Relaxed structures: amorphous C54H30B16 at 2.234 g/cm³

A learned potential made each cell by melting and quenching, and DFT then relaxed it at 0 K.

A cell of the glass, at a fixed density (B20C68H38), relaxed in r2SCAN+rVV10:
126
Lattice="9.2687 0 0 0 9.2687 0 0 0 9.2687" pbc="T T T"
H 6.438 4.611 0.129
H 0.688 1.398 0.162
B 2.614 6.317 0.201
C 0.886 8.143 0.249
C 1.341 4.085 0.372
C 0.079 7.075 0.487
C 7.645 2.566 0.649
C 3.984 6.663 0.847
H 4.395 5.626 0.854
B 7.098 7.197 0.895
C 6.208 8.373 0.898
C 2.555 0.773 1.056
C 1.252 1.59 1.062
C 5.139 2.21 1.145
H 4.482 3.091 1.146
C 1.731 5.327 1.081
H 8.586 2.69 1.162
C 1.545 3.002 1.21
H 8.164 4.646 1.192
B 1.994 8.606 1.2
C 6.535 2.615 1.449
C 0.412 6.125 1.596
H 0.631 1.28 1.886
H 8.678 9.115 1.928
H 3.106 1.046 1.961
H 4.813 1.667 2.041
C 8.399 5.31 2.022
C 7.236 6.317 2.205
C 2.406 4.838 2.343
C 3.678 6.993 2.323
B 5.71 8.654 2.32
C 2.109 3.443 2.41
H 6.953 1.107 2.547
C 2.327 7.761 2.452
H 4.544 3.386 2.826
C 1.078 6.758 2.794
B 6.652 3.183 2.879
H 7.67 7.062 2.915
B 5.839 6.251 2.955
C 8.921 9.052 2.989
C 4.876 7.615 3.063
C 6.445 0.403 3.198
H 8.604 2.372 3.156
B 3.514 5.662 3.183
C 8.679 4.519 3.295
H 9.105 0.796 3.356
B 0.771 8.12 3.395
H 1.051 2.054 3.511
C 5.338 3.671 3.511
C 8.022 3.167 3.612
B 0.904 4.327 3.555
C 1.681 5.685 3.628
H 3.629 1.765 3.749
C 1.627 2.952 3.686
B 7.605 8.789 3.71
H 2.41 0.272 3.782
C 5.054 5.12 3.764
C 2.181 8.485 3.806
H 8.361 5.185 4.101
C 5.825 1.048 4.411
C 4.577 7.888 4.522
B 5.15 2.504 4.581
C 2.684 6.081 4.589
C 3.616 2.085 4.816
B 2.911 7.571 4.909
C 2.339 2.808 4.95
C 4.847 0.053 5.11
C 7.954 2.949 5.14
H 0.173 6.987 5.052
C 7.586 8.186 5.143
C 5.293 5.56 5.153
H 2.963 5.338 5.325
C 3.649 0.803 5.408
H 8.929 0.515 5.509
B 6.8 1.801 5.46
H 7.592 3.95 5.463
C 5.056 6.896 5.462
H 6.614 7.891 5.457
H 1.208 4.389 5.571
H 7.963 6.132 5.569
C 8.512 7.076 5.614
C 7.958 0.148 5.825
C 1.238 2.343 5.977
C 1.969 3.733 5.977
C 2.618 0.337 6.2
C 9.063 2.65 6.182
C 5.657 4.744 6.237
B 6.172 3.248 6.304
C 2.53 8.22 6.307
H 8.789 7.23 6.648
B 5.282 8.92 6.599
C 1.587 1.15 6.694
C 5.161 7.419 6.749
H 0.615 5.616 6.755
C 7.375 0.834 6.877
H 4.521 2.092 7.24
H 8.145 4.394 7.214
B 2.286 4.156 7.378
H 3.154 6.237 7.431
C 1.856 7.813 7.443
C 6.083 0.533 7.541
B 8.613 1.668 7.492
C 5.65 5.297 7.543
C 0.662 0.7 7.622
C 1.216 5.404 7.624
B 8.83 3.507 7.666
C 5.355 1.839 7.919
C 6.346 2.992 7.884
C 5.405 6.65 7.864
H 3.301 4.113 7.971
C 2.222 6.457 7.97
H 7.994 7.559 8.184
C 1.019 8.693 8.166
H 3.181 0.457 8.303
C 0.816 4.213 8.348
C 7.689 2.66 8.498
C 5.823 4.267 8.566
H 8 5.822 8.641
H 2.928 2.129 8.71
H 4.546 8.484 8.74
H 4.838 4.072 8.992
C 8.115 6.847 8.996
B 5.666 0.002 9.058
C 3.332 1.184 9.093
C 4.816 1.353 9.254
B 5.105 7.424 9.26

A cell of the glass, at a fixed density (B20C68H38), relaxed in r2SCAN+rVV10:
126
Lattice="9.2687 0 0 0 9.2687 0 0 0 9.2687" pbc="T T T"
C 8.829 3.09 0.05
B 8.12 5.42 0.052
C 5.059 8.912 0.202
C 3.604 8.685 0.457
H 1.881 2.503 0.648
B 0.355 6.016 0.569
H 7.09 1.436 0.661
H 1.317 5.351 0.687
H 7.293 6.191 0.72
B 6.518 3.383 0.822
C 5.314 4.274 0.938
B 9.072 8.866 1.012
C 3.626 6.429 1.096
H 3.685 1.18 1.187
C 9.188 2.843 1.428
C 6.799 2.06 1.539
C 1.293 2.244 1.521
C 3.129 7.806 1.522
B 5.81 9.25 1.542
C 3.996 4.037 1.607
B 8.302 5.926 1.614
B 1.031 0.665 1.674
H 5.849 4.939 1.675
B 0.071 7.28 1.771
B 1.512 8.171 1.768
H 9.182 3.858 1.867
C 3.393 5.327 1.866
H 6.193 7.154 1.883
C 4.054 1.565 2.14
C 5.621 1.369 2.242
C 3.475 2.937 2.207
C 8.148 2.043 2.318
C 6.48 8.121 2.289
B 8.059 8.266 2.395
B 8.732 0.561 2.471
H 7.795 5.361 2.527
C 2.054 2.986 2.725
C 2.478 5.436 2.94
B 3.731 8.253 2.936
C 1.313 0.027 3.002
C 1.6 4.366 3.133
C 3.661 0.54 3.319
B 0.675 7.831 3.339
H 6.159 8.208 3.325
H 4.843 5.269 3.524
H 5.916 6.572 3.525
C 5.786 1.412 3.691
B 1.561 2.012 3.846
C 8.131 2.465 3.758
H 4.442 3.313 3.916
C 0.458 4.66 3.872
C 2.552 6.478 3.872
C 8.73 8.784 3.874
C 2.24 0.6 3.999
C 5.096 6.17 4.091
C 3.877 7.151 4.087
H 6.312 3.26 4.213
C 4.677 0.967 4.32
C 6.759 2.258 4.383
C 8.825 3.685 4.439
C 0.241 5.951 4.369
C 0.173 2.317 4.548
C 1.35 6.882 4.521
C 3.921 3.498 4.849
H 3.414 4.436 4.753
C 8.237 6.328 4.814
H 3.181 2.705 4.933
H 3.846 7.667 5.05
B 7.941 7.785 5.057
H 5.773 8.487 5.055
C 7.321 5.376 5.312
B 8.704 0.097 5.427
B 5.742 5.576 5.377
C 7.913 4.139 5.505
B 2.102 9.222 5.519
C 4.447 1.074 5.692
C 6.646 8.438 5.682
H 1.902 3.65 5.847
C 1.371 7.669 5.811
C 0.256 1.874 5.94
C 6.722 1.952 5.87
H 3.169 5.578 5.865
C 4.786 3.474 6.033
C 7.31 0.542 6.08
C 0.941 0.691 6.242
C 3.406 0.417 6.309
C 9.203 8.035 6.289
C 5.287 2.088 6.434
H 0.624 4.605 6.453
C 5.212 4.675 6.487
C 7.591 3.161 6.598
H 6.367 7.854 6.576
C 1.644 4.296 6.676
C 2.586 5.477 6.776
C 8.899 2.545 6.945
B 1.957 6.854 6.988
H 7.494 0.458 7.147
H 0.903 0.463 7.293
H 5.672 9.078 7.477
H 3.281 5.237 7.565
H 0.121 5.613 7.6
H 6.489 5.858 7.602
C 3.618 0.26 7.666
C 5.968 4.891 7.735
C 7.045 3.899 7.798
B 8.819 7.755 7.848
C 5.359 1.813 7.941
H 2.556 2.822 7.921
C 1.69 3.496 7.962
C 5.021 0.355 8.142
H 1.979 7.317 8.064
C 0.397 2.645 8.21
H 6.384 1.953 8.266
C 8.962 6.274 8.346
H 4.193 6.878 8.293
H 8.506 0.615 8.423
H 0.766 1.652 8.481
H 4.694 2.467 8.514
H 1.728 9.054 8.721
C 2.804 9.139 8.716
H 1.847 4.171 8.805
C 8.614 8.882 8.82
C 5.159 5.145 8.998
C 7.661 3.833 9.082
C 4.345 6.21 9.132
H 5.52 7.943 9.245

A cell of the glass, at a fixed density (B21C70H39), relaxed in r2SCAN+rVV10:
130
Lattice="9.3709 0 0 0 9.3709 0 0 0 9.3709" pbc="T T T"
C 7.651 7.778 0.077
B 5.323 9.007 0.203
B 9.28 7.87 0.428
C 7.343 3.006 0.491
C 6.028 3.794 0.473
C 2.802 1.096 0.586
B 0.733 3.78 0.614
B 3.117 7.419 0.745
B 0.844 5.819 0.826
C 4.188 6.341 0.779
B 1.939 9.195 0.825
C 8.616 5.137 0.876
B 5.158 7.508 1.038
B 6.719 0.403 1.131
C 3.212 4.339 1.13
C 8.602 3.68 1.173
H 0.504 1.411 1.307
H 2.982 1.587 1.528
C 6.983 1.88 1.488
C 1.853 4.359 1.523
B 7.37 7.35 1.592
C 5.663 4.522 1.661
H 6.387 5.327 1.741
C 0.28 6.967 1.746
H 8.916 9.367 1.69
C 4.312 5.16 1.757
C 2.364 8.17 1.906
B 5.31 9.006 1.943
H 4.213 2.54 2.006
C 8.294 6.11 2.033
C 9.302 0.924 2.099
H 6.157 2.249 2.085
C 5.813 7.527 2.404
C 8.128 1.818 2.489
C 6.89 8.625 2.501
C 8.649 3.235 2.626
H 5.834 3.927 2.55
H 1.682 4.621 2.554
H 3.122 8.604 2.571
C 1.274 7.564 2.749
C 4.27 2.088 2.987
H 0.32 3.191 2.987
B 4.734 0.629 3.12
C 4.215 5.62 3.212
H 3.259 6.124 3.191
H 1.724 1.11 3.335
C 7.769 5.447 3.26
H 1.619 6.678 3.297
C 0.725 0.664 3.385
C 7.857 4.1 3.503
C 5.349 6.76 3.599
C 7.671 1.345 3.829
H 8.562 7.293 3.783
C 0.909 8.566 3.879
C 7.011 9.299 3.898
C 4.251 2.911 4.05
H 2.023 3.588 3.96
B 6.627 5.986 4.202
H 3.016 7.031 4.195
C 4.008 4.413 4.262
H 2.075 5.302 4.284
C 5.511 0.088 4.396
H 0.345 5.244 4.402
B 9.162 1.252 4.471
C 9.025 7.894 4.549
C 6.774 2.225 4.6
C 6.986 3.621 4.565
C 2.514 4.353 4.573
C 4.889 7.851 4.764
C 3.302 7.706 4.981
C 2.036 8.638 5.032
C 7.84 8.717 5.06
C 6.228 4.748 5.163
H 2.27 0.302 5.259
C 5.679 1.37 5.298
C 4.427 2.232 5.395
C 0.109 5.441 5.441
H 8.452 5.151 5.539
H 7.227 7.991 5.547
H 3.577 1.578 5.586
C 4.803 4.636 5.582
C 0.18 6.971 5.644
C 6.727 6.182 5.755
C 9.256 1.398 5.972
C 2.144 4.104 5.972
C 5.45 7.036 6.02
B 1.448 7.661 6.117
C 8.057 0.406 6.204
H 8.975 2.387 6.309
C 0.87 4.535 6.331
B 3.251 6.762 6.267
B 6.773 1.361 6.389
C 4.442 3.344 6.445
C 4.484 5.895 6.391
H 0.813 1.118 6.471
H 8.982 7.164 6.581
H 4.282 0.067 6.847
C 3.036 3.605 6.897
H 7.75 4.229 6.888
H 5.549 7.711 6.885
B 7.302 6.463 7.077
H 8.308 9.189 7.088
H 2.435 0.797 7.323
C 2.164 6.999 7.292
H 4.697 5.633 7.432
C 6.586 2.417 7.481
C 0.356 4.046 7.534
B 3.41 0.205 7.649
C 5.403 3.115 7.584
H 1.651 6.125 7.663
C 8.272 4.093 7.831
C 2.636 3.642 8.24
H 7.193 0.268 8.309
B 2.304 8.163 8.273
H 8.494 1.976 8.388
C 7.709 2.737 8.428
C 7.6 6.706 8.439
H 0.558 0.167 8.475
C 1.244 3.676 8.531
H 4.721 1.517 8.823
B 8.105 5.34 8.801
B 3.862 8.539 8.846
C 5.047 3.677 8.871
C 4.027 0.743 9.111
H 4.462 6.039 9.137
C 0.964 8.715 9.073
C 3.636 3.848 9.229
C 6.955 9.073 9.185
H 2.211 1.76 9.331
H 1.516 6.092 9.266

A cell of the glass, at a fixed density (B20C69H38), relaxed in r2SCAN+rVV10:
127
Lattice="9.3032 0 0 0 9.3032 0 0 0 9.3032" pbc="T T T"
C 5.571 8.203 0.041
H 7.079 0.989 0.08
C 2.345 4.444 0.12
C 2.555 1.006 0.164
H 7.637 8.546 0.201
B 1.032 3.65 0.444
C 1.902 5.796 0.459
C 4.657 9.188 0.469
C 6.567 1.822 0.58
B 7.662 2.92 0.587
C 3.54 3.667 0.746
C 7.051 6.529 0.749
C 6.827 8.006 0.726
C 8.433 6.163 0.857
B 2.728 2.3 1.072
H 8.588 5.138 1.126
C 0.22 7.155 1.33
H 8.59 0.933 1.363
H 4.397 5.488 1.452
H 3.974 1.387 1.712
H 6.809 8.432 1.716
C 4.784 0.594 1.765
C 1.423 6.198 1.798
C 8.442 2.986 1.945
C 0.532 3.678 1.903
C 4.219 4.489 1.876
C 6.068 1.383 1.96
H 5.227 4.071 1.986
C 1.606 2.465 2.238
C 8.616 1.468 2.33
C 2.638 8.35 2.444
B 1.218 9.057 2.433
H 5.756 2.304 2.477
C 9.295 8.011 2.517
H 8.332 8.489 2.506
H 7.755 3.461 2.639
C 0.721 5.068 2.573
C 2.543 6.977 2.573
H 5.878 7.518 2.652
C 0.787 1.258 2.76
B 7.24 0.888 2.944
H 6.583 5.206 2.943
B 4.036 9.019 2.862
H 2.198 2.866 3.057
H 2.579 4.377 3.346
C 3.602 4.748 3.308
H 4.485 6.645 3.306
C 9.251 5.61 3.546
C 3.495 6.263 3.541
H 3.997 1.901 3.709
C 0.08 7.119 3.76
B 5.965 7.882 3.784
H 0.817 1.305 3.865
H 6.915 2.323 4.05
C 6.779 5.18 4.022
H 1.149 7.191 3.972
H 8.447 3.759 4.164
C 6.887 9.3 4.182
B 4.496 3.881 4.284
C 8.241 4.819 4.262
C 4.535 8.805 4.27
H 2.419 8.642 4.529
C 6.483 6.599 4.639
C 4.073 2.41 4.689
C 5.943 4.125 4.784
H 7.561 6.925 4.887
C 5.578 0.325 4.988
C 6.505 2.646 5.01
H 1.918 2.698 4.951
B 8.708 7.7 5.048
C 3.255 6.783 5.073
C 3.317 8.321 5.076
C 7.985 9.087 5.224
C 5.264 1.802 5.392
C 2.769 2.158 5.355
H 8.296 4.95 5.36
H 2.735 4.412 5.526
C 1.94 6.312 5.635
C 1.853 4.968 5.791
H 5.778 9.095 5.93
C 5.925 6.454 6.005
C 7.573 2.182 6.135
H 8.472 2.792 6.075
C 8.069 0.712 6.249
H 1.336 0.912 6.23
C 2.416 1.059 6.179
B 5.624 4.882 6.224
B 4.367 6.433 6.212
C 0.892 7.179 6.16
H 1.13 8.225 6.328
C 3.183 9.102 6.395
H 4.351 4.889 6.468
H 4.238 0.079 6.631
C 0.862 4.321 6.566
C 8.959 6.666 6.562
B 8.883 5.113 6.78
C 5.162 1.97 6.989
B 2.643 2.505 7.093
B 6.501 2.712 7.114
C 1.229 3.239 7.325
B 6.515 7.081 7.262
C 8.749 0.397 7.53
H 5.269 0.981 7.454
C 6.415 4.167 7.519
C 8.023 7.289 7.552
C 4.024 2.7 7.682
C 4.04 7.018 7.681
B 3.367 8.422 7.741
C 7.842 4.661 7.842
H 1.769 6.288 7.771
C 8.768 8.42 8.089
H 3.491 6.283 8.246
H 2.517 4.463 8.357
C 5.319 7.157 8.434
B 0.229 1.317 8.492
C 0.324 2.916 8.486
C 8.33 3.552 8.649
B 7.873 6.081 8.639
C 5.531 4.426 8.677
H 1.458 8.866 8.671
C 4.437 3.592 8.823
C 1.496 6.6 8.753
C 3.525 0.031 9.034
C 1.306 0.542 9.167
H 5.727 2.029 9.239
B 5.977 5.851 9.214
B 0.495 7.729 9.16

A cell of the glass, at a fixed density (B21C70H39), relaxed in r2SCAN+rVV10:
130
Lattice="9.3709 0 0 0 9.3709 0 0 0 9.3709" pbc="T T T"
C 8.929 2.713 0.113
H 3.665 4.367 0.056
H 8.098 6.032 0.096
C 2.78 3.741 0.23
H 1.521 0.029 0.324
B 6.183 6.919 0.322
H 9.147 8.1 0.534
C 6.954 4.118 0.605
C 0.632 1.898 0.837
C 5.614 2.056 0.792
C 2.448 7.22 0.868
H 3.384 9.174 0.88
C 6.974 1.316 1.011
C 8.32 3.705 0.952
H 1.479 7.701 0.969
C 3.655 8.12 1.044
C 6.747 9.186 0.977
H 1.485 2.482 1.148
H 2.514 3.925 1.281
H 4.34 5.657 1.335
H 0.626 5.749 1.383
H 4.226 3.411 1.578
H 2.463 6.444 1.662
B 5.42 5.64 1.803
C 5.176 3.003 1.894
C 6.133 4.227 1.898
C 0.005 1.467 2.123
C 9.073 4.103 2.071
H 8.528 6.163 2.134
H 4.032 8.076 2.065
C 6.319 8.586 2.106
B 6.376 7.034 2.243
H 8.708 8.282 2.22
B 7.853 1.533 2.341
C 0.017 5.51 2.268
H 6.815 4.151 2.747
C 0.689 0.364 2.831
H 4.29 1.291 2.827
H 2.858 4.698 2.802
C 0.246 8.473 2.77
H 2.529 1.319 2.898
B 0.004 2.874 2.851
H 6.095 9.25 2.931
C 4.731 2.24 3.119
B 2.36 5.581 3.413
C 0.847 5.869 3.484
C 5.461 6.176 3.478
C 1.865 0.804 3.622
C 6.919 6.454 3.645
B 0.931 7.417 3.6
H 5.274 5.13 3.689
H 7.499 5.537 3.657
C 7.761 1.774 3.968
H 4.276 4.107 4.018
C 3.157 6.747 4.034
C 4.49 7.039 4.101
C 4.06 3.062 4.171
C 2.689 9.148 4.311
B 1.425 2.141 4.396
C 9.233 2.577 4.428
C 5.337 2.24 4.509
C 2.175 7.793 4.482
C 7.36 7.426 4.598
C 6.757 2.608 4.68
C 4.927 8.248 4.71
C 4.01 9.313 4.722
B 7.32 0.499 4.838
B 0.049 6.005 4.841
C 2.692 2.977 4.885
H 2.361 4.019 4.946
C 8.655 7.406 5.009
H 0.354 9.283 4.967
C 6.368 8.498 5.068
C 8.734 3.654 5.267
B 4.549 1.195 5.378
C 7.376 3.53 5.523
H 4.256 4.871 5.692
C 9.179 8.669 5.672
C 0.07 4.783 5.925
H 1.131 4.522 5.979
H 1.865 6.317 6.016
C 1.971 7.404 6.001
C 8.006 0.11 6.161
H 5.792 4.508 6.301
B 2.845 2.576 6.4
H 2.918 7.539 6.51
C 6.886 8.611 6.519
H 9.143 1.718 6.612
H 4.631 6.957 6.557
C 3.926 1.477 6.745
C 6.713 4.127 6.696
C 3.975 5.002 6.728
H 2.906 5.166 6.748
B 0.702 7.985 6.699
C 8.461 1.081 7.148
H 5.434 2.532 7.092
H 0.497 2.812 7.29
H 4.153 4.076 7.277
C 4.676 6.176 7.344
H 8.373 7.2 7.264
H 2.478 9.104 7.263
C 8.926 4.964 7.44
C 7.415 5.227 7.461
C 2.952 0.62 7.644
B 1.747 2.928 7.597
C 6.319 2.945 7.556
B 6.277 6.334 7.738
C 6.43 8.119 7.743
C 7.254 1.724 7.847
H 6.52 0.931 7.851
C 9.251 7.403 7.886
C 4.356 0.621 8.053
C 0.355 6.041 8.098
B 0.227 3.631 8.29
B 5.091 8.657 8.263
C 2.17 1.568 8.482
C 1.595 5.617 8.488
C 3.921 6.696 8.51
B 8.972 0.488 8.591
C 1.727 4.173 8.607
C 2.639 6.507 8.946
C 8.652 8.329 8.965
B 6.221 3.083 9.067
B 7.106 5.47 9.086
C 1.036 0.878 9.212
B 4.49 1.638 9.246
C 7.931 1.612 9.2
C 7.137 8.219 9.212
C 3.125 2.33 9.252
C 4.662 7.641 9.365

A cell of the glass, at a fixed density (B20C68H38), relaxed in r2SCAN+rVV10:
126
Lattice="9.2687 0 0 0 9.2687 0 0 0 9.2687" pbc="T T T"
B 8.291 2.238 0.031
H 6.603 6.213 0.143
H 4.981 5.638 0.198
C 5.778 1.621 0.306
B 1.094 8.755 0.373
C 7.168 1.274 0.668
C 2.566 8.536 0.729
H 3.094 0.232 0.778
C 3.903 3.444 0.87
C 8.19 3.964 0.875
C 0.249 4.44 1.008
C 7.883 8.305 0.989
B 5.248 2.72 1.18
H 4.063 4.49 1.174
C 9.238 8.155 1.262
H 2.348 5.769 1.352
C 5.273 8.113 1.449
H 5.084 9.194 1.571
H 2.244 2.043 1.745
H 4.321 6.359 1.903
B 6.74 7.832 1.9
C 7.453 3.841 2.039
B 3.133 2.817 2.064
B 2.807 7.815 2.078
C 7.029 1.485 2.287
C 6.31 2.938 2.292
C 0.717 4.822 2.268
C 1.901 5.676 2.345
C 4.292 7.386 2.288
C 0.278 7.562 2.486
H 6.28 0.776 2.642
H 6.026 5.414 2.649
H 1.381 0.208 2.718
H 8.847 0.498 2.695
H 8.95 2.181 2.906
C 1.644 7.118 2.911
H 2.626 5.2 2.982
H 3.116 0.075 3.061
C 8.296 1.338 3.114
C 7.943 4.27 3.285
C 7.168 7.559 3.328
C 2.137 0.39 3.476
H 1.154 2.532 3.514
C 9.254 4.635 3.494
H 3.786 5.543 3.51
B 2.173 1.955 3.593
C 5.756 3.498 3.59
C 5.695 4.996 3.604
C 8.593 7.462 3.558
C 3.371 2.904 3.652
C 4.742 7.368 3.719
H 5.005 1.583 3.986
H 3.031 3.878 4.003
C 4.606 5.872 4.119
C 6.065 7.991 4.079
C 4.744 2.625 4.25
C 6.885 4.293 4.298
H 4 7.934 4.295
C 1.525 7.297 4.483
C 8.297 1.125 4.61
C 0.041 7.211 4.701
C 1.886 8.868 4.74
B 0.424 4.614 5.024
B 6.008 9.18 5.086
H 2.876 8.794 5.173
C 7.283 0.666 5.392
C 0.219 1.452 5.442
B 3.952 6.3 5.436
C 2.336 6.357 5.525
H 4.468 4.674 5.575
C 1.825 4.965 5.612
H 8.868 7.179 5.687
C 1.184 0.462 5.803
C 4.89 2.666 5.775
B 7.213 4.358 5.808
H 3.11 1.526 5.888
H 5.944 2.401 5.907
H 5.817 7.248 5.909
B 0.251 2.798 6.133
C 8.682 4.136 6.213
C 4.884 0.226 6.252
C 4.072 1.561 6.386
C 4.756 4.058 6.415
C 4.88 7.02 6.471
C 2.359 4.086 6.588
C 4.164 8.283 6.71
C 7.318 0.76 6.911
C 6.106 4.644 6.924
B 1.939 7.105 6.927
C 1.46 3.136 7.03
H 7.954 6.471 7.09
B 1.821 0.233 7.187
H 7.655 1.757 7.196
C 2.884 8.283 7.283
C 5.888 0.446 7.383
C 3.59 4.27 7.413
H 7.537 8.053 7.364
B 5.594 6.031 7.461
C 8.029 8.97 7.728
H 6.227 2.786 7.788
H 3.626 5.299 7.786
C 0.652 7.087 7.819
B 0.24 8.642 7.798
C 3.942 1.763 7.918
B 8.905 4.638 7.861
C 8.676 6.214 7.873
C 6.46 3.778 8.141
H 3.197 1.064 8.312
C 5.241 1.304 8.378
C 0.995 0.592 8.465
C 1.323 2.984 8.5
B 3.646 3.188 8.561
B 5.969 8.761 8.597
C 7.84 3.729 8.704
C 0.422 1.843 8.838
H 1.762 5.038 8.818
H 8.199 6.495 8.819
H 1.156 6.89 8.781
H 5.728 3.972 8.925
C 0.893 4.394 8.918
H 3.111 6.534 8.917
B 3.432 7.711 8.911
C 5.613 6.383 8.97
H 2.248 2.74 9.061
C 7.396 9.077 9.152
C 5.029 7.768 9.252
